Relaxed structures from a DFT study of these cases:
- N on Si's site with added H near the interface of Al2O3 on Si(001)
- N on Si's site near the interface of Al2O3 on Si(001)

They can include metastable forms and reference structures, such as a clean host or a free molecule. Learned potentials proposed many of the starting structures, and made any amorphous part.

A periodic cell (Al54H5O93Si104, charge +1), relaxed in r2SCAN:
256
Lattice="10.8885 0 0 0 10.8885 0 0.0498 0.3116 31.9149" pbc="T T T"
O 1.433 4.253 0.041
O 4.021 7.12 0.1
Si 8.361 2.595 0.537
Si 0.222 5.306 0.518
Si 5.09 5.944 0.514
Si 5.991 10.444 0.48
Si 7.717 8.774 0.62
Si 10.682 0.457 0.661
Si 2.55 3.2 0.68
Si 3.025 8.276 0.706
Si 6.854 1.351 1.827
Si 1.37 6.974 1.794
Si 6.792 6.987 1.827
Si 1.416 1.565 1.942
Si 9.551 4.18 1.87
Si 9.472 9.711 1.856
Si 4.09 4.364 1.961
Si 4.3 9.697 1.99
Si 5.508 2.871 3.119
Si 10.889 8.322 3.14
Si 2.827 0.173 3.212
Si 8.191 5.605 3.153
Si 8.194 0.148 3.333
Si 10.883 2.869 3.312
Si 2.696 5.673 3.3
Si 5.53 8.284 3.356
Si 6.842 4.233 4.535
Si 1.368 9.699 4.502
Si 4.133 1.586 4.555
Si 1.369 4.264 4.632
Si 9.543 6.972 4.553
Si 9.549 1.515 4.67
Si 4.103 6.973 4.658
Si 6.871 9.646 4.692
Si 5.509 0.233 5.924
Si 5.473 5.566 5.948
Si 2.669 8.325 5.91
Si 0.053 0.141 5.953
Si 2.758 2.896 5.957
Si 8.183 2.905 5.97
Si 0.009 5.625 5.965
Si 8.242 8.303 6.013
Si 3.88 9.922 7.105
Si 1.387 1.527 7.319
Si 4.127 4.229 7.325
Si 9.567 4.239 7.335
Si 6.903 6.866 7.321
Si 1.381 6.972 7.347
Si 9.609 9.676 7.34
Si 6.847 1.54 7.361
H 4.791 8.908 7.917
Si 2.703 0.193 8.742
Si 8.244 0.156 8.682
Si 0.027 2.87 8.692
Si 5.476 2.895 8.704
Si 2.77 5.588 8.675
Si 8.239 5.558 8.735
Si 0.046 8.329 8.717
Si 5.706 8.082 8.925
Si 4.133 1.519 10.046
Si 1.403 4.23 10.039
Si 9.575 1.505 10.097
Si 6.855 4.217 10.086
Si 4.106 6.878 10.136
Si 9.577 6.976 10.067
Si 1.388 9.662 10.105
Si 6.923 9.701 10.099
Si 5.514 0.177 11.39
Si 2.745 2.844 11.397
Si 0.05 5.608 11.387
Si 2.761 8.297 11.449
Si 0.032 0.135 11.489
Si 8.182 2.846 11.459
Si 5.549 5.576 11.489
Si 8.24 8.306 11.479
Si 4.158 4.152 12.726
Si 9.541 4.287 12.725
Si 4.184 9.682 12.699
Si 1.404 1.517 12.822
Si 1.382 6.925 12.805
Si 6.834 1.476 12.859
Si 6.907 6.961 12.883
Si 9.537 9.68 12.884
Si 2.823 5.51 14.029
Si 10.843 2.936 14.074
Si 5.531 8.418 14.126
Si 2.85 10.989 14.079
Si 5.449 2.844 14.195
Si 10.883 8.267 14.195
Si 8.275 5.562 14.251
Si 8.151 11.027 14.3
Si 4.148 6.967 15.275
Si 1.441 4.183 15.384
Si 1.435 9.675 15.39
Si 9.495 1.656 15.538
Si 4.095 1.46 15.583
Si 6.824 4.187 15.555
Si 9.597 6.934 15.707
Si 6.764 9.677 15.743
Si 0.449 0.599 16.439
Si 2.155 2.275 16.594
Si 2.674 8.137 16.633
Si 5.681 5.896 16.663
Si 0.519 5.801 16.777
Si 7.971 8.091 17.049
Si 5.587 0.425 17.122
Si 7.95 2.723 17.063
O 1.573 7.016 17.167
O 6.852 6.891 17.297
O 6.961 1.379 17.522
H 4.88 5.351 17.775
O 3.61 8.72 17.798
H 0.122 0.301 17.859
O 0.431 5.031 18.214
O 2.209 2.35 18.251
O 8.521 8.751 18.406
O 8.29 3.356 18.481
O 5.185 0.373 18.75
Al 1.622 0.853 19.308
Al 1.069 3.63 19.266
O 1.515 10.029 19.27
Al 7.026 0.886 19.433
Al 3.754 8.268 19.461
O 8.787 0.615 19.607
O 2.514 4.675 19.59
O 5.457 7.629 19.584
O 0.346 2.053 19.681
O 5.434 4.707 19.823
Al 1.179 6.052 19.767
O 7.936 5.625 19.862
Al 8.656 9.639 19.945
Al 6.274 6.167 20.031
O 2.267 7.478 20
O 10.708 7.212 20.095
Al 7.637 3.788 20.16
O 6.587 2.303 20.323
O 6.914 10.164 20.324
Al 4.439 0.2 20.443
Al 0.874 8.787 20.356
O 2.896 1.046 20.53
Al 9.836 1.607 20.636
Al 3.92 4.433 20.575
O 0.294 4.683 20.586
Al 9.138 6.638 20.711
O 4.296 9.39 20.719
O 10.19 9.639 20.802
Al 6.042 8.702 20.988
O 8.099 8.117 21.093
O 9.08 3.14 21.167
O 4.146 3.04 21.627
O 6.115 6.644 21.778
O 5.241 0.735 21.936
O 10.629 0.938 22.045
O 3.422 5.506 22
Al 2.823 1.92 22.072
Al 5.86 2.507 22.074
O 6.94 4.069 22.054
O 1.397 9.22 22.109
Al 10.454 4.442 22.157
O 9.099 5.696 22.238
O 1.537 3.129 22.381
Al 10.66 10.042 22.518
Al 4.665 6.478 22.751
O 6.239 9.145 22.75
O 7.379 1.679 22.913
Al 8.224 8.456 22.897
Al 6.686 10.938 22.92
Al 8.339 3.127 22.979
Al 2.189 4.658 22.979
O 0.735 5.617 23.059
Al 7.238 5.585 23.103
O 10.014 8.314 23.178
O 2.188 0.902 23.34
O 3.998 7.973 23.266
O 8.373 10.229 23.254
Al 2.444 8.78 23.411
Al 0.437 1.811 23.52
O 10.082 3.176 23.453
Al 10.92 7.004 23.95
O 5.302 2.741 23.966
O 5.504 5.579 23.981
O 7.673 7.156 23.961
O 10.769 10.829 24.247
O 7.962 4.356 24.313
Al 4.997 9.187 24.282
O 3.005 4.147 24.434
O 5.755 10.836 24.511
O 1.48 7.853 24.577
Al 4.769 4.217 24.709
O 3.221 9.77 24.725
Al 9.154 10.494 24.842
Al 2.166 0.452 25.091
Al 5.091 1.432 25.09
O 1.051 2.065 25.303
O 10.265 6.172 25.359
Al 8.882 5.078 25.592
Al 7.414 7.69 25.648
O 5.726 8.297 25.649
O 3.463 1.586 25.7
O 8.57 9.057 25.704
Al 2.329 3.168 25.85
O 8.579 0.62 26.192
Al 2.017 8.453 26.198
O 7.732 6.11 26.447
O 1.452 10.233 26.435
O 4.512 4.359 26.486
O 5.891 2.031 26.562
O 1.859 4.917 26.571
O 9.883 4.242 26.813
O 3.484 7.45 26.755
Al 0.29 5.763 26.916
Al 3.409 5.718 27.057
Al 7.369 1.382 27.174
O 0.814 7.537 27.187
Al 5.197 8.124 27.416
Al 8.243 9.765 27.366
O 2.75 2.9 27.725
Al 4.74 2.877 27.672
O 7.26 8.305 27.685
Al 0.417 10.881 27.728
Al 9.679 2.995 27.987
O 9.953 9.739 27.966
O 7.971 2.662 28.174
Al 7.623 6.605 28.171
O 7.063 10.902 28.217
O 10.629 1.54 28.325
O 5.666 6.556 28.262
O 4.685 9.436 28.379
O 9.444 6.905 28.533
Al 10.656 8.146 28.488
O 0.519 5.245 28.687
O 4.441 1.366 28.771
Al 1.915 4.211 28.833
O 3.327 5.293 28.84
Al 2.713 1.555 28.94
O 1.801 10.956 28.929
O 5.609 3.787 28.957
Al 5.46 10.767 29.105
O 7.965 5.24 29.296
Al 5.01 5.411 29.406
Al 7.293 3.65 29.522
Al 9.816 5.425 29.612
O 9.905 3.527 29.683
O 1.657 2.715 29.882
O 0.572 8.584 29.903
Al 10.864 2.094 30.155
Al 1.401 9.958 30.365
O 5.695 10.931 30.832
O 0.386 0.449 31.019
O 5.522 5.575 31.03
O 7.523 3.178 31.154
O 10.274 6.029 31.172
H 8.184 8.702 31.153
H 3.423 2.883 31.526
O 2.608 9.657 31.515
O 9.777 2.005 31.885

A periodic cell (Al54H5O93Si104, charge +1), relaxed in r2SCAN:
256
Lattice="10.8885 0 0 0 10.8885 0 0.0498 0.3116 31.9149" pbc="T T T"
O 1.435 4.246 0.044
O 4.023 7.103 0.104
Si 8.36 2.586 0.532
Si 0.223 5.301 0.515
Si 5.095 5.929 0.518
Si 5.996 10.431 0.478
Si 7.727 8.762 0.626
Si 10.684 0.448 0.66
Si 2.552 3.192 0.681
Si 3.032 8.269 0.699
Si 6.848 1.346 1.818
Si 1.368 6.977 1.782
Si 6.792 6.979 1.831
Si 1.419 1.554 1.942
Si 9.548 4.174 1.861
Si 9.482 9.704 1.865
Si 4.092 4.348 1.967
Si 4.306 9.683 1.99
Si 5.504 2.847 3.133
Si 2.831 0.161 3.212
Si 8.191 5.596 3.152
Si 0.019 8.319 3.154
Si 8.179 0.138 3.32
Si 10.883 2.863 3.299
Si 2.7 5.686 3.28
Si 5.532 8.274 3.365
Si 6.84 4.222 4.531
Si 9.544 6.968 4.548
Si 1.416 9.672 4.525
Si 4.148 1.536 4.575
Si 9.529 1.516 4.646
Si 1.359 4.284 4.6
Si 4.095 6.964 4.664
Si 6.87 9.649 4.699
Si 0.01 0.092 5.904
Si 2.792 2.94 5.9
Si 5.481 5.564 5.942
Si 5.487 0.175 5.982
Si 8.174 2.898 5.968
Si 10.893 5.627 5.961
Si 2.726 8.332 5.973
Si 8.235 8.288 6.007
Si 1.183 1.722 7.091
Si 4.13 4.235 7.334
Si 9.518 4.28 7.325
Si 6.844 6.918 7.331
Si 1.391 6.959 7.338
Si 4.151 9.638 7.316
Si 6.851 1.52 7.351
Si 9.593 9.663 7.352
H 2.073 0.899 8.11
Si 8.226 0.142 8.693
Si 5.484 2.88 8.694
Si 10.857 2.918 8.701
Si 2.773 5.595 8.684
Si 8.19 5.599 8.723
Si 0.05 8.309 8.708
Si 5.499 8.281 8.699
Si 2.975 10.8 8.955
Si 1.411 4.227 10.031
Si 6.875 9.654 10.049
Si 4.185 1.528 10.109
Si 9.565 1.489 10.092
Si 6.849 4.218 10.08
Si 4.139 6.923 10.079
Si 9.567 6.971 10.063
Si 1.365 9.605 10.164
Si 5.559 0.152 11.414
Si 2.735 2.838 11.404
Si 0.046 5.598 11.381
Si 0.026 0.138 11.499
Si 8.181 2.844 11.454
Si 5.537 5.596 11.456
Si 2.776 8.248 11.469
Si 8.216 8.308 11.453
Si 4.162 4.163 12.708
Si 9.542 4.278 12.723
Si 4.187 9.671 12.701
Si 1.405 1.508 12.831
Si 1.377 6.9 12.816
Si 6.852 1.473 12.874
Si 6.904 6.953 12.869
Si 9.519 9.668 12.871
Si 2.825 5.494 14.036
Si 10.842 2.929 14.076
Si 5.533 8.405 14.126
Si 2.855 10.978 14.081
Si 5.447 2.847 14.184
Si 8.273 5.558 14.242
Si 10.876 8.26 14.186
Si 8.159 11.017 14.309
Si 4.149 6.956 15.278
Si 1.442 4.171 15.388
Si 1.433 9.662 15.385
Si 9.502 1.646 15.544
Si 6.826 4.181 15.548
Si 4.099 1.458 15.577
Si 9.595 6.927 15.703
Si 6.764 9.668 15.743
Si 0.456 0.587 16.44
Si 2.159 2.264 16.595
Si 2.672 8.128 16.631
Si 5.685 5.885 16.662
Si 0.517 5.792 16.775
Si 7.971 8.082 17.048
Si 5.589 0.42 17.117
Si 7.951 2.717 17.06
O 1.569 7.008 17.166
O 6.853 6.882 17.299
O 6.963 1.373 17.519
H 4.887 5.335 17.774
O 3.606 8.713 17.795
H 0.129 0.287 17.86
O 0.43 5.023 18.214
O 2.213 2.342 18.252
O 8.524 8.742 18.406
O 8.287 3.351 18.479
O 5.186 0.367 18.746
Al 1.623 0.845 19.308
Al 1.072 3.622 19.264
O 1.517 10.021 19.271
Al 7.027 0.88 19.429
Al 3.752 8.263 19.458
O 8.788 0.608 19.605
O 2.516 4.668 19.586
O 5.456 7.622 19.582
O 0.347 2.046 19.679
O 5.437 4.699 19.823
Al 1.18 6.045 19.765
O 7.937 5.618 19.86
Al 8.657 9.633 19.943
Al 6.274 6.161 20.027
O 2.267 7.47 19.999
O 10.709 7.204 20.094
Al 7.635 3.782 20.157
O 6.588 2.296 20.321
O 6.914 10.157 20.321
Al 0.875 8.779 20.355
Al 4.441 11.082 20.44
O 2.898 1.039 20.528
Al 9.837 1.601 20.633
Al 3.921 4.426 20.572
O 0.298 4.675 20.586
Al 9.138 6.633 20.708
O 4.296 9.385 20.716
O 10.19 9.631 20.8
Al 6.042 8.695 20.985
O 8.099 8.111 21.091
O 9.08 3.134 21.164
O 4.148 3.033 21.625
O 6.115 6.638 21.775
O 5.241 0.728 21.935
O 10.63 0.932 22.043
O 3.422 5.498 21.997
Al 2.827 1.911 22.07
Al 5.861 2.5 22.072
O 6.94 4.062 22.053
O 1.398 9.212 22.108
Al 10.453 4.437 22.155
O 9.099 5.69 22.236
O 1.54 3.119 22.381
Al 10.661 10.035 22.516
Al 4.665 6.47 22.748
O 6.239 9.138 22.748
O 7.38 1.672 22.911
Al 8.224 8.449 22.895
Al 6.687 10.931 22.919
Al 8.34 3.12 22.976
Al 2.19 4.65 22.976
O 0.736 5.609 23.058
Al 7.239 5.578 23.1
O 10.014 8.307 23.176
O 2.189 0.893 23.338
O 3.999 7.966 23.264
O 8.373 10.222 23.252
O 10.084 3.169 23.45
Al 2.445 8.772 23.41
Al 0.439 1.805 23.516
Al 10.921 6.997 23.948
O 5.302 2.733 23.964
O 5.505 5.572 23.978
O 7.674 7.149 23.959
O 10.771 10.821 24.245
O 7.964 4.35 24.31
Al 4.999 9.179 24.28
O 3.006 4.14 24.432
O 5.756 10.828 24.509
O 1.482 7.845 24.575
Al 4.771 4.21 24.706
O 3.222 9.761 24.724
Al 9.156 10.486 24.84
Al 2.166 0.444 25.089
Al 5.092 1.425 25.088
O 1.053 2.058 25.301
O 10.267 6.165 25.358
Al 8.883 5.07 25.59
Al 7.416 7.683 25.645
O 5.727 8.289 25.646
O 3.464 1.578 25.697
O 8.572 9.049 25.702
Al 2.331 3.16 25.848
O 8.581 0.613 26.189
Al 2.019 8.445 26.196
O 7.733 6.102 26.445
O 1.453 10.225 26.433
O 4.514 4.351 26.484
O 5.892 2.022 26.56
O 1.861 4.908 26.572
O 9.885 4.234 26.811
O 3.486 7.442 26.752
Al 0.292 5.756 26.914
Al 3.411 5.71 27.055
Al 7.371 1.374 27.171
O 0.817 7.529 27.186
Al 5.199 8.116 27.413
Al 8.245 9.757 27.364
O 2.753 2.892 27.723
Al 4.742 2.869 27.671
O 7.262 8.297 27.683
Al 0.418 10.873 27.726
Al 9.681 2.987 27.984
O 9.954 9.731 27.965
O 7.973 2.655 28.169
Al 7.625 6.598 28.169
O 7.065 10.894 28.214
O 10.63 1.532 28.324
O 5.668 6.549 28.262
O 4.686 9.429 28.375
O 9.446 6.898 28.53
Al 10.659 8.138 28.487
O 0.521 5.238 28.685
O 4.444 1.358 28.771
Al 1.917 4.204 28.829
O 3.329 5.286 28.838
Al 2.715 1.547 28.939
O 1.803 10.949 28.927
O 5.611 3.78 28.954
Al 5.463 10.758 29.104
O 7.967 5.232 29.293
Al 5.012 5.403 29.406
Al 7.294 3.642 29.517
Al 9.817 5.416 29.608
O 9.907 3.518 29.68
O 1.659 2.708 29.88
O 0.574 8.577 29.902
Al 10.867 2.085 30.153
Al 1.406 9.951 30.362
O 5.702 10.914 30.83
O 0.391 0.441 31.02
O 5.524 5.562 31.03
O 7.525 3.167 31.147
O 10.276 6.021 31.167
H 8.197 8.691 31.16
H 3.423 2.875 31.527
O 2.623 9.648 31.502
O 9.777 1.994 31.884

A periodic cell (Al54H5O93Si104, charge +1), relaxed in r2SCAN:
256
Lattice="10.8885 0 0 0 10.8885 0 0.0498 0.3116 31.9149" pbc="T T T"
O 1.45 4.237 0.041
O 4.032 7.089 0.106
Si 8.371 2.572 0.534
Si 0.236 5.287 0.517
Si 5.102 5.913 0.516
Si 6.007 10.416 0.479
Si 7.741 8.749 0.621
Si 10.697 0.432 0.659
Si 2.568 3.18 0.674
Si 3.038 8.251 0.706
Si 6.867 1.327 1.823
Si 1.382 6.953 1.798
Si 6.809 6.958 1.817
Si 1.441 1.537 1.932
Si 9.566 4.154 1.863
Si 9.498 9.684 1.862
Si 4.102 4.334 1.969
Si 4.317 9.669 1.989
Si 5.515 2.829 3.128
Si 8.208 5.582 3.145
Si 2.842 0.144 3.216
Si 0.034 8.305 3.162
Si 8.208 0.124 3.323
Si 0.025 2.848 3.294
Si 2.707 5.651 3.301
Si 5.542 8.243 3.348
Si 6.847 4.212 4.518
Si 9.559 6.944 4.549
Si 1.423 9.663 4.537
Si 4.15 1.539 4.575
Si 9.592 1.478 4.644
Si 1.382 4.238 4.633
Si 4.106 6.948 4.663
Si 6.893 9.609 4.671
Si 5.453 0.099 5.93
Si 8.246 2.917 5.919
Si 5.505 5.561 5.94
Si 0.08 0.111 5.953
Si 2.759 2.855 5.958
Si 0.02 5.604 5.965
Si 2.748 8.328 5.973
Si 8.25 8.266 6.004
Si 7.072 1.291 7.119
Si 1.402 1.492 7.33
Si 4.09 4.261 7.292
Si 6.843 6.922 7.334
Si 1.397 6.958 7.335
Si 9.646 9.62 7.325
Si 9.565 4.243 7.351
Si 4.105 9.668 7.354
H 6.253 2.128 8.192
Si 2.737 0.134 8.706
Si 0.033 2.857 8.69
Si 2.758 5.602 8.694
Si 8.203 5.595 8.711
Si 0.07 8.3 8.721
Si 5.478 8.295 8.69
Si 8.298 10.961 8.703
Si 5.25 3.1 8.937
Si 1.386 4.233 10.041
Si 6.851 9.66 10.041
Si 4.049 1.483 10.107
Si 9.566 1.511 10.09
Si 6.863 4.291 10.142
Si 4.123 6.946 10.08
Si 9.557 6.981 10.062
Si 1.385 9.673 10.105
Si 5.522 0.177 11.383
Si 2.699 2.861 11.434
Si 0.029 5.614 11.384
Si 2.749 8.296 11.437
Si 8.2 8.322 11.45
Si 10.902 0.138 11.486
Si 8.165 2.844 11.461
Si 5.511 5.646 11.494
Si 4.147 4.177 12.721
Si 9.529 4.288 12.725
Si 4.173 9.685 12.688
Si 1.373 1.513 12.842
Si 1.369 6.931 12.797
Si 6.818 1.48 12.863
Si 6.898 6.984 12.89
Si 9.508 9.679 12.867
Si 2.805 5.519 14.031
Si 10.821 2.94 14.085
Si 5.515 8.431 14.13
Si 2.842 10.989 14.077
Si 5.434 2.858 14.189
Si 8.26 5.568 14.248
Si 10.865 8.272 14.182
Si 8.138 0.14 14.298
Si 4.133 6.975 15.276
Si 1.428 4.187 15.385
Si 1.42 9.674 15.384
Si 9.479 1.655 15.543
Si 4.084 1.466 15.578
Si 6.811 4.193 15.555
Si 9.586 6.938 15.702
Si 6.751 9.683 15.745
Si 0.438 0.599 16.435
Si 2.143 2.277 16.591
Si 2.658 8.141 16.634
Si 5.668 5.902 16.661
Si 0.506 5.803 16.778
Si 7.961 8.094 17.045
Si 5.576 0.43 17.12
Si 7.938 2.725 17.063
O 1.559 7.018 17.17
O 6.841 6.895 17.294
O 6.949 1.383 17.523
H 4.868 5.358 17.775
O 3.596 8.721 17.799
H 0.118 0.298 17.856
O 2.199 2.347 18.248
O 0.422 5.03 18.215
O 8.515 8.749 18.404
O 8.282 3.354 18.483
O 5.176 0.37 18.749
Al 1.614 0.848 19.306
Al 1.06 3.625 19.265
O 1.504 10.025 19.269
Al 7.018 0.881 19.431
Al 3.746 8.263 19.46
O 8.78 0.61 19.607
O 2.506 4.669 19.59
O 5.449 7.622 19.584
O 0.339 2.048 19.682
O 5.427 4.7 19.821
Al 1.172 6.047 19.767
O 7.929 5.619 19.863
Al 8.649 9.634 19.945
Al 6.266 6.16 20.03
O 2.26 7.473 20
O 10.701 7.206 20.096
Al 7.63 3.782 20.161
O 6.581 2.297 20.323
O 6.906 10.158 20.323
Al 0.867 8.781 20.355
Al 4.432 11.082 20.442
O 2.889 1.041 20.527
Al 9.829 1.6 20.636
Al 3.913 4.426 20.573
O 0.286 4.678 20.585
Al 9.132 6.632 20.71
O 4.289 9.385 20.718
O 10.182 9.633 20.803
Al 6.035 8.696 20.986
O 8.092 8.11 21.092
O 9.074 3.134 21.168
O 4.14 3.034 21.627
O 6.109 6.636 21.777
O 5.234 0.727 21.936
O 10.623 0.931 22.046
O 3.416 5.498 21.999
Al 2.817 1.912 22.07
Al 5.855 2.499 22.073
O 6.934 4.061 22.055
O 1.391 9.213 22.109
Al 10.448 4.434 22.157
O 9.093 5.689 22.238
O 1.53 3.121 22.38
Al 10.654 10.034 22.518
O 6.233 9.136 22.749
Al 4.66 6.468 22.751
O 7.374 1.67 22.911
Al 8.218 8.447 22.896
Al 6.681 10.93 22.92
Al 8.333 3.118 22.978
Al 2.184 4.649 22.978
O 0.73 5.608 23.059
Al 7.234 5.576 23.103
O 10.008 8.305 23.178
O 2.183 0.895 23.339
O 3.994 7.964 23.266
O 8.368 10.22 23.256
Al 2.44 8.77 23.409
Al 0.432 1.803 23.519
O 10.077 3.168 23.454
O 5.299 2.731 23.966
O 5.499 5.57 23.981
Al 10.915 6.994 23.95
O 7.668 7.147 23.961
O 10.766 10.819 24.247
O 7.957 4.347 24.312
Al 4.994 9.177 24.282
O 3.002 4.135 24.431
O 5.752 10.825 24.511
O 1.477 7.842 24.575
Al 4.766 4.207 24.708
O 3.217 9.76 24.723
Al 9.151 10.483 24.842
Al 2.161 0.441 25.09
Al 5.088 1.422 25.089
O 1.048 2.055 25.303
O 10.263 6.159 25.359
Al 8.88 5.064 25.593
Al 7.412 7.678 25.649
O 5.723 8.287 25.65
O 3.46 1.575 25.7
O 8.569 9.045 25.705
Al 2.327 3.156 25.85
O 8.58 0.609 26.193
Al 2.014 8.439 26.197
O 7.73 6.097 26.448
O 1.449 10.219 26.434
O 4.509 4.345 26.485
O 5.89 2.017 26.561
O 1.858 4.904 26.568
O 9.881 4.227 26.813
O 3.482 7.436 26.755
Al 0.289 5.748 26.914
Al 3.405 5.704 27.057
Al 7.368 1.369 27.174
O 0.813 7.521 27.185
Al 5.196 8.109 27.417
Al 8.243 9.751 27.368
O 2.75 2.886 27.727
Al 4.739 2.862 27.672
O 7.261 8.29 27.686
Al 0.418 10.864 27.73
Al 9.681 2.979 27.988
O 9.953 9.724 27.969
O 7.972 2.647 28.175
Al 7.624 6.59 28.172
O 7.063 10.887 28.216
O 10.631 1.523 28.327
O 5.667 6.542 28.264
O 4.685 9.421 28.382
O 9.445 6.889 28.535
Al 10.657 8.13 28.487
O 0.52 5.228 28.686
O 4.443 1.351 28.773
Al 1.916 4.195 28.839
O 3.327 5.278 28.84
Al 2.714 1.539 28.939
O 1.806 10.938 28.927
O 5.611 3.771 28.954
Al 5.462 10.751 29.107
O 7.967 5.224 29.298
Al 5.01 5.394 29.405
Al 7.293 3.634 29.522
Al 9.819 5.408 29.613
O 9.909 3.51 29.683
O 1.659 2.696 29.885
O 0.578 8.565 29.9
Al 10.867 2.074 30.156
Al 1.412 9.936 30.362
O 5.708 10.907 30.833
O 0.397 0.426 31.017
O 5.525 5.544 31.029
O 7.531 3.157 31.152
O 10.286 6.01 31.172
H 8.209 8.681 31.153
H 3.443 2.876 31.515
O 2.62 9.627 31.511
O 9.786 1.979 31.883
